Relaxed structures: Fm-3m TiN(100) on I4/mmm BaO2(001)

8 cells of TiN(100) on 5 of BaO2(001), with [010] along [120]; the film is strained by +0.1% and +0.1% in the plane and +0.2% along its normal. The learned potential PET-MAD placed the film on the substrate, for up to three pairs of terminations. DFT then relaxed up to 6 Å on each side of the interface, with the rest of the substrate held and the rest of the film rigid, and the same atoms of each slab alone.

The interface (30 Ba, 48 N, 60 O and 48 Ti atoms), relaxed in r2SCAN+rVV10:
186
Lattice="3.7904 7.5807 0 -7.5807 3.7904 0 0 0 46.08" pbc="T T F"
O -3.794 3.781 7.124
O -0.004 3.781 7.124
O -3.794 7.572 7.124
O -0.004 7.572 7.124
O 3.787 7.572 7.124
Ba -1.901 1.881 7.883
Ba -5.691 5.672 7.883
Ba -1.901 5.672 7.883
Ba 1.89 5.672 7.883
Ba -1.901 9.462 7.883
O -3.797 3.783 8.618
O -0.006 3.783 8.618
O -3.797 7.573 8.618
O -0.006 7.573 8.618
O 3.784 7.573 8.618
O -1.898 1.896 10.521
O -5.688 5.687 10.521
O -1.898 5.687 10.521
O 1.892 5.687 10.521
O -1.898 9.477 10.521
Ba -3.794 3.784 11.263
Ba -0.003 3.784 11.263
Ba -3.794 7.574 11.263
Ba -0.003 7.574 11.263
Ba 3.787 7.574 11.263
O -1.895 1.895 12
O -5.686 5.686 12
O -1.895 5.686 12
O 1.895 5.686 12
O -1.895 9.476 12
O 0 0 13.916
O -3.79 3.79 13.916
O 0 3.79 13.916
O -3.79 7.581 13.916
O 0 7.581 13.916
Ba -1.895 1.895 14.661
Ba -5.686 5.686 14.661
Ba -1.895 5.686 14.661
Ba 1.895 5.686 14.661
Ba -1.895 9.476 14.661
O 0 0 15.406
O -3.79 3.79 15.406
O 0 3.79 15.406
O -3.79 7.581 15.406
O 0 7.581 15.406
O -1.895 1.895 17.323
O -5.686 5.686 17.323
O -1.895 5.686 17.323
O 1.895 5.686 17.323
O -1.895 9.476 17.323
Ba 0 0 18.068
Ba -3.79 3.79 18.068
Ba 0 3.79 18.068
Ba -3.79 7.581 18.068
Ba 0 7.581 18.068
O -1.895 1.895 18.812
O -5.686 5.686 18.812
O -1.895 5.686 18.812
O 1.895 5.686 18.812
O -1.895 9.476 18.812
O 0 0 20.729
O -3.79 3.79 20.729
O 0 3.79 20.729
O -3.79 7.581 20.729
O 0 7.581 20.729
Ba -1.876 5.694 21.367
Ba -1.923 1.893 21.475
Ba -5.691 5.657 21.473
Ba 1.914 5.68 21.471
Ba -1.898 9.493 21.558
O -0.082 0.055 22.199
O -0.011 3.814 22.212
O -3.692 3.862 22.207
O -3.787 7.5 22.2
O -0.007 7.504 22.214
O -1.971 9.641 24.03
O -5.603 5.617 24.146
O -1.924 1.884 24.196
O 1.82 5.704 24.24
Ba -3.929 3.589 24.826
Ba -3.76 7.631 24.763
Ba -3.796 11.316 24.779
Ba 0.095 3.663 24.86
Ba -0.003 7.575 24.923
O -1.947 5.525 25.049
O -5.658 5.591 25.635
O -1.888 1.872 25.69
O 2.078 5.628 25.713
O -1.059 5.487 26.214
O -1.975 8.302 26.374
Ti -2.036 8.295 28.074
Ti -1.148 5.412 28.194
N -1.075 0.668 28.311
N -4.863 2.618 28.328
N -2.06 3.527 28.323
N 0.803 4.444 28.296
N -3.024 6.361 28.322
N -0.103 7.33 28.314
N -3.945 9.211 28.346
Ti -2.954 1.647 28.434
N -5.836 5.413 28.373
Ti 1.757 6.337 28.39
Ti -0.136 2.558 28.466
Ti -6.768 3.536 28.494
Ti -3.961 4.488 28.5
Ti -4.895 7.297 28.473
N -2.981 1.632 30.421
N -0.148 2.573 30.44
N -3.938 4.476 30.445
N -1.095 5.422 30.387
N 1.75 6.36 30.397
N -4.889 7.312 30.439
N -2.035 8.265 30.428
Ti -1.114 0.659 30.475
Ti -4.895 2.513 30.492
N -6.777 3.525 30.453
Ti -2.017 3.56 30.477
Ti 0.751 4.514 30.461
Ti -5.843 5.423 30.507
Ti -2.91 6.407 30.477
Ti -0.189 7.299 30.451
Ti -3.901 9.191 30.484
Ti -2.98 1.64 32.531
Ti -0.142 2.571 32.539
Ti -3.942 4.47 32.543
Ti -1.098 5.409 32.543
Ti 1.765 6.358 32.526
Ti -4.888 7.312 32.542
N -1.103 0.676 32.592
N -4.876 2.57 32.597
Ti -6.776 3.526 32.551
N -2.045 3.526 32.592
N 0.805 4.479 32.585
N -5.825 5.422 32.606
N -2.988 6.368 32.59
N -0.143 7.315 32.58
Ti -2.05 8.272 32.572
N -3.937 9.203 32.597
Ti -1.093 0.68 34.699
N -2.986 1.628 34.669
Ti -4.884 2.576 34.699
N -0.143 2.575 34.669
N -6.776 3.523 34.669
Ti -2.041 3.523 34.699
N -3.934 4.47 34.669
Ti 0.802 4.471 34.699
Ti -5.831 5.418 34.699
N -1.091 5.418 34.669
Ti -2.989 6.366 34.699
N 1.752 6.366 34.669
N -4.881 7.313 34.669
Ti -0.146 7.314 34.699
N -2.038 8.261 34.669
Ti -3.936 9.209 34.699
N -1.091 0.679 36.798
Ti -2.988 1.626 36.778
N -4.882 2.575 36.798
Ti -0.145 2.574 36.778
Ti -6.779 3.522 36.778
N -2.039 3.522 36.798
Ti -3.936 4.469 36.778
N 0.804 4.47 36.798
N -5.829 5.417 36.798
Ti -1.093 5.417 36.778
N -2.986 6.365 36.798
Ti 1.75 6.364 36.778
Ti -4.883 7.312 36.778
N -0.144 7.312 36.798
Ti -2.041 8.259 36.778
N -3.934 9.208 36.798
Ti -1.091 0.678 38.777
Ti -4.881 2.574 38.777
Ti -2.038 3.521 38.777
Ti 0.805 4.469 38.777
Ti -5.829 5.416 38.777
Ti -2.986 6.364 38.777
Ti -0.143 7.311 38.777
Ti -3.933 9.207 38.777
N -2.984 1.629 38.958
N -0.142 2.576 38.958
N -6.775 3.524 38.958
N -3.932 4.471 38.958
N -1.089 5.419 38.958
N 1.754 6.366 38.958
N -4.88 7.314 38.958
N -2.037 8.262 38.958

The strained slab of Fm-3m TiN(100) alone (48 N and 48 Ti atoms), relaxed in r2SCAN+rVV10:
96
Lattice="3.7904 7.5807 0 -7.5807 3.7904 0 0 0 24" pbc="T T F"
N -1.083 0.66 6.677
N -4.873 2.556 6.677
N -2.031 3.503 6.677
N 0.812 4.451 6.677
N -5.821 5.398 6.677
N -2.978 6.346 6.677
N -0.135 7.294 6.677
N -3.926 9.189 6.677
Ti -2.978 1.608 6.84
Ti -0.135 2.556 6.839
Ti -6.769 3.503 6.839
Ti -3.926 4.451 6.84
Ti -1.083 5.398 6.839
Ti 1.76 6.346 6.84
Ti -4.873 7.294 6.84
Ti -2.03 8.241 6.839
N -2.978 1.608 8.813
N -0.135 2.556 8.813
N -6.769 3.503 8.813
N -3.926 4.451 8.813
N -1.083 5.398 8.813
N 1.76 6.346 8.813
N -4.873 7.294 8.813
N -2.031 8.241 8.813
Ti -1.081 0.661 8.871
Ti -4.875 2.555 8.871
Ti -2.029 3.504 8.871
Ti 0.811 4.45 8.871
Ti -5.822 5.398 8.871
Ti -2.977 6.347 8.871
Ti -0.137 7.293 8.871
Ti -3.924 9.189 8.871
Ti -2.978 1.608 10.924
Ti -0.135 2.556 10.924
Ti -6.769 3.503 10.924
Ti -3.925 4.451 10.924
Ti -1.083 5.398 10.924
Ti 1.76 6.346 10.924
Ti -4.873 7.294 10.924
Ti -2.031 8.241 10.924
N -1.083 0.66 10.975
N -4.873 2.556 10.975
N -2.031 3.503 10.975
N 0.813 4.451 10.975
N -5.82 5.399 10.975
N -2.979 6.346 10.975
N -0.135 7.294 10.975
N -3.926 9.189 10.975
N -2.977 1.608 13.044
N -0.134 2.556 13.044
N -6.767 3.503 13.044
N -3.924 4.451 13.044
N -1.081 5.398 13.044
N 1.761 6.346 13.044
N -4.872 7.293 13.044
N -2.029 8.241 13.044
Ti -1.084 0.661 13.074
Ti -4.874 2.556 13.074
Ti -2.031 3.504 13.074
Ti 0.811 4.451 13.074
Ti -5.822 5.399 13.074
Ti -2.979 6.346 13.074
Ti -0.136 7.294 13.074
Ti -3.927 9.189 13.074
N -1.082 0.66 15.173
Ti -2.979 1.607 15.153
N -4.872 2.555 15.173
Ti -0.136 2.554 15.153
Ti -6.769 3.502 15.153
N -2.03 3.502 15.173
Ti -3.926 4.45 15.153
N 0.813 4.45 15.173
N -5.82 5.398 15.173
Ti -1.084 5.397 15.153
N -2.977 6.345 15.173
Ti 1.759 6.345 15.153
Ti -4.874 7.292 15.153
N -0.134 7.293 15.173
Ti -2.031 8.24 15.153
N -3.925 9.188 15.173
Ti -1.081 0.659 17.152
Ti -4.872 2.554 17.152
Ti -2.029 3.502 17.152
Ti 0.814 4.449 17.152
Ti -5.819 5.397 17.152
Ti -2.976 6.344 17.152
Ti -0.134 7.292 17.152
Ti -3.924 9.187 17.152
N -2.975 1.609 17.333
N -0.132 2.556 17.333
N -6.765 3.504 17.333
N -3.923 4.452 17.333
N -1.08 5.399 17.333
N 1.763 6.347 17.333
N -4.87 7.294 17.333
N -2.027 8.242 17.333
